Relaxed structures: R-3m CaCN2(01-12) on Amm2 La4O4Se3(110)

6 cells of CaCN2(01-12) on 1 of La4O4Se3(110), with [4-1-3-1] along [1-10]; the film is strained by +4.9% and +0.3% in the plane and +0.2% along its normal. The learned potential PET-MAD placed the film on the substrate, for up to three pairs of terminations. DFT then relaxed up to 6 Å on each side of the interface, with the rest of the substrate held and the rest of the film rigid, and the same atoms of each slab alone.

The interface (42 C, 42 Ca, 40 La, 84 N, 40 O and 30 Se atoms), relaxed in r2SCAN+rVV10:
278
Lattice="9.4647 0 0 0 13.1573 0 0 0 51.2" pbc="T T F"
Se 8.002 4.89 6.692
O 7.814 1.245 6.839
La 3.286 2.443 7.002
O 1.55 1.464 7.62
Se 1.883 10.691 7.608
La 6.402 0.029 7.694
Se 5.858 4.38 7.725
La 1.101 6.614 7.839
O 5.747 8.106 7.817
O 4.274 1.089 8.344
La 8.922 2.4 8.36
O 9.07 7.754 8.658
La 4.16 9.133 8.767
Se 8.405 11.264 8.85
Se 2.724 4.254 9.196
La 6.93 6.918 9.206
O 2.303 7.627 9.372
La 2.215 13.111 9.395
O 7.051 1.351 9.517
Se 6.172 11.197 10.001
O 0.472 1.209 10.335
La 5.138 2.399 10.422
La 0.5 9.067 10.353
O 5.056 7.72 10.509
Se 9.194 4.721 10.659
O 3.272 1.158 11.209
La 8.023 0.185 11.323
La 3.243 6.551 11.344
O 7.984 8.139 11.332
Se 3.299 10.734 11.366
Se 6.941 4.67 11.732
La 1.439 2.427 12.138
O 6.033 1.182 12.232
O 1.397 7.76 12.186
La 5.978 9.021 12.259
Se 0.546 11.293 12.594
La 4.157 0 13.132
O 8.889 1.531 13.132
Se 4.157 4.079 13.132
La 8.889 6.819 13.132
O 4.157 7.721 13.132
Se 7.768 11.293 13.669
O 2.281 1.182 14.031
La 2.337 9.021 14.005
La 6.862 2.442 14.104
O 6.918 7.76 14.077
Se 1.431 4.714 14.439
La 0.309 0.24 14.977
O 5.042 1.143 14.977
La 5.042 6.578 14.977
O 0.309 8.11 14.977
Se 5.042 10.658 14.977
Se 8.653 4.714 15.514
La 3.221 2.442 15.85
O 7.802 1.182 15.922
O 3.166 7.76 15.876
La 7.747 9.021 15.949
Se 2.315 11.293 16.284
La 5.926 0 16.822
O 1.194 1.531 16.822
Se 5.926 4.079 16.822
La 1.194 6.819 16.822
O 5.926 7.721 16.822
Se 0.073 11.293 17.359
O 4.05 1.182 17.721
La 4.106 9.021 17.695
La 8.632 2.442 17.794
O 8.687 7.76 17.767
Se 3.2 4.714 18.129
La 2.079 0.24 18.666
O 6.811 1.143 18.666
La 6.811 6.578 18.666
O 2.079 8.11 18.666
Se 6.811 10.658 18.666
Se 0.957 4.714 19.204
O 0.118 1.192 19.627
La 4.973 2.438 19.555
O 4.942 7.743 19.558
La 0.074 9.013 19.627
Se 4.101 11.313 20.084
Se 7.691 4.106 20.448
La 7.689 0.005 20.476
La 2.976 6.752 20.487
O 7.723 7.688 20.535
O 2.986 1.574 20.575
Se 1.825 11.343 21.071
O 5.894 1.235 21.402
O 1.066 7.778 21.41
La 5.877 8.941 21.375
La 0.985 2.433 21.562
Se 4.887 4.674 21.864
Se 8.411 10.621 22.248
La 8.772 6.522 22.334
O 3.926 7.991 22.331
O 8.608 1.004 22.424
La 3.987 0.537 22.679
Se 2.654 4.719 22.988
La 6.888 2.565 23.11
O 1.844 1.111 23.347
La 2.026 9.013 23.292
O 6.734 7.595 23.356
Se 5.652 11.188 23.832
La 0.303 12.812 23.849
Se 9.221 4.133 24.087
O 5.172 1.829 24.241
La 4.665 6.694 24.213
O 0.243 7.819 24.192
La 7.917 9.008 24.715
Se 3.362 11.443 24.691
O 3.124 8.105 25.129
N 0.106 10.806 25.641
N 8.872 0.618 26.077
N 5.763 5.038 26.15
Ca 4.961 2.698 26.411
C 0.924 10.42 26.508
C 8.183 1.538 26.554
N 2.651 3.221 26.579
Ca 1.444 7.31 26.561
Ca 1.867 1.089 26.693
Ca 8.15 4.862 26.709
C 1.875 4.118 26.847
C 5.178 5.938 26.777
N 8.432 7.291 26.903
Ca 4.236 9.498 26.887
Ca 7.585 11.739 26.896
N 7.489 2.419 27.038
N 1.079 5.014 27.146
N 4.075 0.595 27.159
N 4.565 6.899 27.219
C 7.692 8.222 27.155
N 6.991 9.251 27.168
C 4.709 12.697 27.171
N 1.714 10.035 27.348
N 5.328 11.656 27.262
N 1.545 0.63 29.027
N 4.867 2.927 29.107
N 1.659 7.32 29.111
N 7.924 5.026 29.151
N 8.052 11.689 29.198
N 4.636 9.375 29.321
C 0.897 1.556 29.528
Ca 4.076 0.584 29.588
Ca 7.244 2.708 29.552
C 4.136 3.796 29.573
Ca 0.955 4.962 29.564
C 7.26 5.956 29.606
Ca 4.09 7.019 29.587
C 0.923 8.177 29.594
Ca 7.133 9.313 29.635
Ca 1.015 11.348 29.557
C 7.328 12.587 29.639
C 4.03 10.362 29.718
N 0.26 2.49 30.012
N 3.397 4.668 30.044
N 6.593 0.322 30.052
N 6.593 6.888 30.056
N 0.18 9.045 30.06
N 3.411 11.359 30.091
N 3.928 0.79 31.959
N 7.083 2.983 31.959
N 0.773 5.176 31.959
N 3.928 7.369 31.959
N 7.083 9.562 31.959
N 0.773 11.754 31.959
Ca 6.371 0.546 32.482
C 3.213 1.638 32.484
Ca 0.061 2.738 32.482
C 6.368 3.831 32.484
Ca 3.216 4.931 32.482
C 0.058 6.024 32.484
Ca 6.371 7.124 32.482
C 3.213 8.217 32.484
Ca 0.061 9.317 32.482
C 6.368 10.41 32.484
Ca 3.216 11.51 32.482
C 0.058 12.603 32.484
N 8.808 0.294 33.009
N 2.498 2.487 33.009
N 5.653 4.68 33.009
N 8.808 6.872 33.009
N 2.498 9.065 33.009
N 5.653 11.258 33.009
N 6.239 0.867 34.885
N 9.393 3.06 34.885
N 3.084 5.253 34.885
N 6.239 7.446 34.885
N 9.393 9.639 34.885
N 3.084 11.832 34.885
Ca 8.681 0.623 35.407
C 5.523 1.715 35.41
Ca 2.372 2.816 35.407
C 8.678 3.908 35.41
Ca 5.526 5.009 35.407
C 2.368 6.101 35.41
Ca 8.681 7.202 35.407
C 5.523 8.294 35.41
Ca 2.372 9.395 35.407
C 8.678 10.487 35.41
Ca 5.526 11.587 35.407
C 2.368 12.68 35.41
N 1.653 0.371 35.934
N 4.808 2.564 35.934
N 7.963 4.757 35.934
N 1.653 6.95 35.934
N 4.808 9.143 35.934
N 7.963 11.336 35.934
N 8.549 0.945 37.81
N 2.239 3.138 37.81
N 5.394 5.33 37.81
N 8.549 7.523 37.81
N 2.239 9.716 37.81
N 5.394 11.909 37.81
Ca 1.527 0.7 38.333
C 7.834 1.793 38.335
Ca 4.682 2.893 38.333
C 1.524 3.986 38.335
Ca 7.837 5.086 38.333
C 4.679 6.178 38.335
Ca 1.527 7.279 38.333
C 7.834 8.371 38.335
Ca 4.682 9.472 38.333
C 1.524 10.564 38.335
Ca 7.837 11.665 38.333
C 4.679 12.757 38.335
N 3.964 0.449 38.86
N 7.119 2.641 38.86
N 0.809 4.834 38.86
N 3.964 7.027 38.86
N 7.119 9.22 38.86
N 0.809 11.413 38.86
N 1.318 0.948 40.78
N 4.473 3.141 40.78
N 7.627 5.334 40.78
N 1.318 7.527 40.78
N 4.473 9.72 40.78
N 7.627 11.913 40.78
C 0.622 1.864 41.211
C 3.777 4.057 41.211
C 6.931 6.25 41.211
C 0.622 8.443 41.211
C 3.777 10.635 41.211
C 6.931 12.828 41.211
Ca 3.778 0.764 41.275
Ca 6.933 2.957 41.275
Ca 0.623 5.15 41.275
Ca 3.778 7.343 41.275
Ca 6.933 9.536 41.275
Ca 0.623 11.729 41.275
N 6.237 0.585 41.645
N 9.392 2.778 41.645
N 3.083 4.971 41.645
N 6.237 7.164 41.645
N 9.392 9.357 41.645
N 3.083 11.55 41.645
N 3.679 0.896 43.778
N 6.834 3.089 43.778
N 0.524 5.282 43.778
N 3.679 7.475 43.778
N 6.834 9.668 43.778
N 0.524 11.86 43.778
Ca 6.153 0.699 44.038
Ca 9.308 2.892 44.038
Ca 2.999 5.085 44.038
Ca 6.153 7.278 44.038
Ca 9.308 9.471 44.038
Ca 2.999 11.664 44.038
C 2.96 1.853 44.109
C 6.115 4.046 44.109
C 9.27 6.239 44.109
C 2.96 8.431 44.109
C 6.115 10.624 44.109
C 9.27 12.817 44.109
N 8.559 0.604 44.41
N 2.25 2.796 44.41
N 5.405 4.989 44.41
N 8.559 7.182 44.41
N 2.25 9.375 44.41
N 5.405 11.568 44.41

The strained slab of R-3m CaCN2(01-12) alone (42 C, 42 Ca and 84 N atoms), relaxed in r2SCAN+rVV10:
168
Lattice="9.4647 0 0 0 13.1573 0 0 0 32" pbc="T T F"
N 8.806 0.648 7.076
N 2.497 2.841 7.076
N 5.651 5.034 7.076
N 8.806 7.226 7.077
N 2.496 9.419 7.078
N 5.651 11.612 7.076
Ca 1.743 0.557 7.408
C 8.093 1.597 7.36
Ca 4.898 2.75 7.408
C 1.783 3.79 7.36
Ca 8.053 4.943 7.408
C 4.938 5.983 7.361
Ca 1.743 7.136 7.408
C 8.093 8.175 7.361
Ca 4.898 9.329 7.408
C 1.783 10.368 7.361
Ca 8.053 11.522 7.408
C 4.938 12.561 7.36
N 4.215 0.366 7.663
N 7.37 2.559 7.663
N 1.06 4.752 7.663
N 4.215 6.945 7.663
N 7.37 9.138 7.663
N 1.06 11.331 7.663
N 1.678 0.649 9.793
N 4.833 2.842 9.793
N 7.988 5.035 9.793
N 1.678 7.228 9.793
N 4.833 9.421 9.793
N 7.988 11.614 9.793
Ca 4.135 0.474 10.152
C 0.98 1.569 10.216
Ca 7.29 2.667 10.152
C 4.135 3.762 10.216
Ca 0.981 4.859 10.152
C 7.29 5.955 10.216
Ca 4.135 7.052 10.152
C 0.98 8.148 10.217
Ca 7.29 9.245 10.152
C 4.135 10.341 10.217
Ca 0.981 11.438 10.151
C 7.29 12.534 10.216
N 6.591 0.298 10.635
N 0.281 2.49 10.635
N 3.437 4.683 10.635
N 6.591 6.876 10.635
N 0.282 9.069 10.635
N 3.436 11.262 10.635
N 3.949 0.786 12.55
N 7.103 2.978 12.55
N 0.794 5.171 12.55
N 3.949 7.364 12.55
N 7.103 9.557 12.55
N 0.794 11.75 12.55
Ca 6.391 0.541 13.072
C 3.233 1.634 13.074
Ca 0.082 2.734 13.072
C 6.388 3.827 13.074
Ca 3.236 4.927 13.072
C 0.078 6.019 13.074
Ca 6.391 7.12 13.072
C 3.233 8.212 13.074
Ca 0.082 9.313 13.072
C 6.388 10.405 13.074
Ca 3.236 11.506 13.072
C 0.078 12.598 13.074
N 8.828 0.289 13.599
N 2.518 2.482 13.599
N 5.673 4.675 13.599
N 8.828 6.868 13.599
N 2.518 9.061 13.599
N 5.673 11.254 13.599
N 6.259 0.863 15.475
N 9.414 3.056 15.475
N 3.104 5.249 15.475
N 6.259 7.442 15.475
N 9.414 9.634 15.475
N 3.104 11.827 15.475
Ca 8.702 0.619 15.998
C 5.544 1.711 16
Ca 2.392 2.812 15.998
C 8.699 3.904 16
Ca 5.547 5.004 15.998
C 2.389 6.097 16
Ca 8.702 7.197 15.998
C 5.544 8.29 16
Ca 2.392 9.39 15.998
C 8.699 10.483 16
Ca 5.547 11.583 15.998
C 2.389 12.675 16
N 1.674 0.367 16.525
N 4.829 2.56 16.525
N 7.984 4.752 16.525
N 1.674 6.945 16.525
N 4.829 9.138 16.525
N 7.984 11.331 16.525
N 8.57 0.94 18.401
N 2.26 3.133 18.401
N 5.415 5.326 18.401
N 8.57 7.519 18.401
N 2.26 9.712 18.401
N 5.415 11.905 18.401
Ca 1.548 0.696 18.924
C 7.854 1.788 18.926
Ca 4.703 2.889 18.924
C 1.545 3.981 18.926
Ca 7.857 5.082 18.924
C 4.699 6.174 18.926
Ca 1.548 7.274 18.924
C 7.854 8.367 18.926
Ca 4.703 9.467 18.924
C 1.545 10.56 18.926
Ca 7.857 11.66 18.924
C 4.699 12.753 18.926
N 3.985 0.444 19.451
N 7.139 2.637 19.451
N 0.83 4.83 19.451
N 3.985 7.023 19.451
N 7.139 9.216 19.451
N 0.83 11.408 19.451
N 1.338 0.944 21.37
N 4.493 3.137 21.37
N 7.648 5.33 21.37
N 1.338 7.522 21.37
N 4.493 9.715 21.37
N 7.648 11.908 21.37
C 0.642 1.859 21.802
C 3.797 4.052 21.802
C 6.952 6.245 21.802
C 0.642 8.438 21.802
C 3.797 10.631 21.802
C 6.952 12.824 21.802
Ca 3.798 0.76 21.865
Ca 6.953 2.953 21.865
Ca 0.643 5.146 21.865
Ca 3.798 7.339 21.865
Ca 6.953 9.532 21.865
Ca 0.643 11.724 21.865
N 6.258 0.581 22.236
N 9.413 2.774 22.236
N 3.103 4.967 22.236
N 6.258 7.159 22.236
N 9.413 9.352 22.236
N 3.103 11.545 22.236
N 3.7 0.891 24.368
N 6.855 3.084 24.368
N 0.545 5.277 24.368
N 3.7 7.47 24.368
N 6.855 9.663 24.368
N 0.545 11.856 24.368
Ca 6.174 0.695 24.628
Ca 9.329 2.888 24.628
Ca 3.019 5.081 24.628
Ca 6.174 7.274 24.628
Ca 9.329 9.466 24.628
Ca 3.019 11.659 24.628
C 2.98 1.848 24.7
C 6.135 4.041 24.7
C 9.29 6.234 24.7
C 2.98 8.427 24.7
C 6.135 10.62 24.7
C 9.29 12.813 24.7
N 8.58 0.599 25.001
N 2.27 2.792 25.001
N 5.425 4.985 25.001
N 8.58 7.178 25.001
N 2.27 9.371 25.001
N 5.425 11.564 25.001
